Relaxed structures: F-43m CdS(100) on Cmce Ba2PdF6(100)

2 cells of CdS(100) on 1 of Ba2PdF6(100), with [001] along [001]; the film is strained by +4.8% and +4.7% in the plane and −8.2% along its normal. The learned potential PET-MAD placed the film on the substrate, for up to three pairs of terminations. DFT then relaxed up to 6 Å on each side of the interface, with the rest of the substrate held and the rest of the film rigid, and the same atoms of each slab alone.

The interface (12 Ba, 16 Cd, 36 F, 6 Pd and 16 S atoms), relaxed in r2SCAN+rVV10:
86
Lattice="6.1398 0 0 0 6.141 0 0 0 60.48" pbc="T T F"
F 1.495 1.486 7.469
F 4.655 4.646 7.474
Ba 0.005 3.067 8.692
Ba 3.072 6.137 8.691
F 5.14 1 10.038
F 1.003 5.144 10.033
F 2.086 2.078 10.095
F 4.071 4.059 10.102
Pd 0.001 0 11.447
Pd 3.074 3.067 11.476
F 5.154 0.982 12.861
F 2.084 2.089 12.861
F 4.056 4.052 12.861
F 0.986 5.159 12.861
Ba 3.07 0 14.191
Ba 0 3.071 14.191
F 1.535 1.502 15.72
F 4.605 1.568 15.72
F 1.535 4.573 15.72
F 4.605 4.639 15.72
Ba 0 0 17.25
Ba 3.07 3.071 17.25
F 4.056 0.982 18.579
F 0.986 2.089 18.579
F 5.154 4.052 18.579
F 2.084 5.159 18.579
Pd 3.07 0 19.983
Pd 0 3.071 19.983
F 4.056 0.982 21.387
F 0.986 2.089 21.387
F 5.154 4.052 21.387
F 2.084 5.159 21.387
Ba 0 0 22.716
Ba 3.07 3.071 22.716
F 1.535 1.502 24.245
F 4.605 1.568 24.245
F 1.535 4.573 24.245
F 4.605 4.639 24.245
Ba 3.07 0 25.775
Ba 0 3.071 25.775
F 4.022 4.022 27.044
F 5.157 0.976 27.141
F 2.054 2.056 27.104
F 0.971 5.167 27.14
Pd 3.057 3.063 28.475
Pd 6.126 6.134 28.55
F 4.049 4.061 29.844
F 5.121 0.98 29.946
F 2.102 2.114 29.906
F 0.974 5.128 29.945
Ba 6.112 3.055 31.24
Ba 3.044 6.125 31.24
F 1.218 1.23 32.424
F 4.834 4.846 32.441
Cd 6.101 6.115 33.826
S 4.392 1.683 33.967
S 1.671 4.405 33.967
Cd 6.101 3.045 35.336
Cd 3.032 6.115 35.336
S 1.479 1.493 36.7
S 4.581 4.595 36.701
Cd 3.03 3.044 38.048
Cd 6.1 6.115 38.048
S 4.565 1.509 39.393
S 1.495 4.579 39.393
Cd 6.1 3.044 40.738
Cd 3.03 6.115 40.738
S 1.495 1.509 42.083
S 4.565 4.579 42.083
Cd 3.03 3.044 43.428
Cd 6.1 6.115 43.428
S 4.565 1.509 44.772
S 1.495 4.579 44.772
Cd 6.1 3.044 46.117
Cd 3.03 6.115 46.117
S 1.495 1.509 47.462
S 4.565 4.579 47.462
Cd 3.03 3.044 48.807
Cd 6.1 6.115 48.807
S 4.56 1.522 50.142
S 1.507 4.574 50.143
Cd 6.102 3.049 51.521
Cd 3.029 6.124 51.521
S 1.385 1.404 52.895
S 4.688 4.707 52.887
Cd 3.034 3.059 53.02

The strained slab of F-43m CdS(100) alone (16 Cd and 16 S atoms), relaxed in r2SCAN+rVV10:
32
Lattice="6.1398 0 0 0 6.141 0 0 0 33.6" pbc="T T F"
Cd 6.093 6.113 7.21
S 4.446 1.626 7.333
S 1.608 4.463 7.328
Cd 6.098 3.044 8.705
Cd 3.026 6.113 8.702
S 1.484 1.501 10.084
S 4.571 4.588 10.084
Cd 3.027 3.045 11.419
Cd 6.097 6.115 11.419
S 4.562 1.509 12.764
S 1.492 4.58 12.764
Cd 6.097 3.045 14.109
Cd 3.027 6.115 14.109
S 1.492 1.509 15.453
S 4.562 4.58 15.453
Cd 3.027 3.045 16.798
Cd 6.097 6.115 16.798
S 4.562 1.509 18.143
S 1.492 4.58 18.143
Cd 6.097 3.045 19.488
Cd 3.027 6.115 19.488
S 1.492 1.509 20.833
S 4.562 4.58 20.833
Cd 3.027 3.045 22.177
Cd 6.097 6.115 22.177
S 4.557 1.522 23.513
S 1.504 4.574 23.514
Cd 6.099 3.05 24.892
Cd 3.026 6.124 24.891
S 1.381 1.405 26.266
S 4.684 4.708 26.258
Cd 3.031 3.06 26.39

The interface (12 Ba, 16 Cd, 36 F, 6 Pd and 16 S atoms), relaxed in r2SCAN+rVV10:
86
Lattice="6.1398 0 0 0 6.141 0 0 0 60.48" pbc="T T F"
F 1.495 1.486 6.572
F 4.655 4.646 6.577
Ba 0.005 3.067 7.796
Ba 3.072 6.137 7.795
F 5.14 1 9.141
F 1.003 5.144 9.136
F 2.086 2.078 9.199
F 4.071 4.059 9.205
Pd 0.001 0 10.55
Pd 3.074 3.067 10.579
F 5.154 0.982 11.965
F 2.084 2.089 11.965
F 4.056 4.052 11.965
F 0.986 5.159 11.965
Ba 3.07 0 13.294
Ba 0 3.071 13.294
F 1.535 1.502 14.824
F 4.605 1.568 14.824
F 1.535 4.573 14.824
F 4.605 4.639 14.824
Ba 0 0 16.353
Ba 3.07 3.071 16.353
F 4.056 0.982 17.683
F 0.986 2.089 17.683
F 5.154 4.052 17.683
F 2.084 5.159 17.683
Pd 3.07 0 19.086
Pd 0 3.071 19.086
F 4.056 0.982 20.49
F 0.986 2.089 20.49
F 5.154 4.052 20.49
F 2.084 5.159 20.49
Ba 0 0 21.819
Ba 3.07 3.071 21.819
F 1.535 1.502 23.349
F 4.605 1.568 23.349
F 1.535 4.573 23.349
F 4.605 4.639 23.349
Ba 3.07 0 24.878
Ba 0 3.071 24.878
F 5.148 0.989 26.244
F 2.084 2.087 26.181
F 4.05 4.051 26.19
F 0.965 5.177 26.236
Pd 6.122 0.003 27.65
Pd 3.055 3.073 27.587
F 2.027 2.062 28.941
F 5.102 1.009 29.03
F 4.06 4.094 28.95
F 0.99 5.123 29.027
Ba 3.04 0.004 30.344
Ba 6.109 3.072 30.344
F 0.903 0.937 31.604
F 5.161 5.196 31.617
S 3.028 3.068 31.905
Cd 1.698 1.739 33.492
Cd 4.351 4.392 33.498
S 6.093 3.061 34.781
S 3.02 6.135 34.78
Cd 4.562 1.521 36.133
Cd 1.477 4.606 36.132
S 3.02 3.064 37.473
S 6.09 6.134 37.473
Cd 1.485 1.529 38.817
Cd 4.555 4.599 38.817
S 6.09 3.064 40.162
S 3.02 6.134 40.162
Cd 4.555 1.529 41.507
Cd 1.485 4.599 41.507
S 3.02 3.064 42.852
S 6.09 6.134 42.852
Cd 1.485 1.529 44.197
Cd 4.555 4.599 44.197
S 6.09 3.064 45.541
S 3.02 6.134 45.541
Cd 4.555 1.529 46.886
Cd 1.485 4.599 46.886
S 3.02 3.064 48.231
S 6.09 6.134 48.231
Cd 1.498 1.549 49.562
Cd 4.534 4.582 49.57
S 3.021 0.004 50.923
S 6.098 3.071 50.925
Cd 4.929 1.179 52.185
Cd 1.13 4.982 52.188
S 6.044 6.097 53.902

The strained slab of F-43m CdS(100) alone (16 Cd and 16 S atoms), relaxed in r2SCAN+rVV10:
32
Lattice="6.1398 0 0 0 6.141 0 0 0 35.84" pbc="T T F"
S 3.034 3.041 6.869
Cd 1.838 1.898 8.586
Cd 4.177 4.235 8.588
S 3.008 6.133 9.847
S 6.081 3.066 9.85
Cd 4.564 1.505 11.204
Cd 1.459 4.616 11.211
S 3.014 3.064 12.541
S 6.084 6.135 12.541
Cd 1.479 1.529 13.886
Cd 4.549 4.6 13.886
S 6.084 3.064 15.231
S 3.014 6.135 15.231
Cd 4.549 1.529 16.576
Cd 1.479 4.6 16.576
S 3.014 3.064 17.921
S 6.084 6.135 17.921
Cd 1.479 1.529 19.265
Cd 4.549 4.6 19.265
S 6.084 3.064 20.61
S 3.014 6.135 20.61
Cd 4.549 1.529 21.955
Cd 1.479 4.6 21.955
S 3.014 3.064 23.3
S 6.084 6.135 23.3
Cd 1.492 1.55 24.631
Cd 4.528 4.582 24.639
S 3.015 0.004 25.992
S 6.092 3.071 25.994
Cd 4.923 1.179 27.254
Cd 1.124 4.982 27.257
S 6.038 6.098 28.971
